Relaxed crystal structures

MoRu3P2 (Pmn21), relaxed in r2SCAN:
{"group": "Pmn2_1", "cell": {"a": 3.906, "b": 5.963, "c": 6.832}, "sites": [["Mo", "2a", 0, 0.7742, 0.162], ["Ru", "2a", 0, 0.2779, 0.3402], ["Ru", "2a", 0, 0.8856, 0.5719], ["Ru", "2a", 0, 0.3964, 0.9286], ["P", "2a", 0, 0.0077, 0.8867], ["P", "2a", 0, 0.504, 0.6108]]}
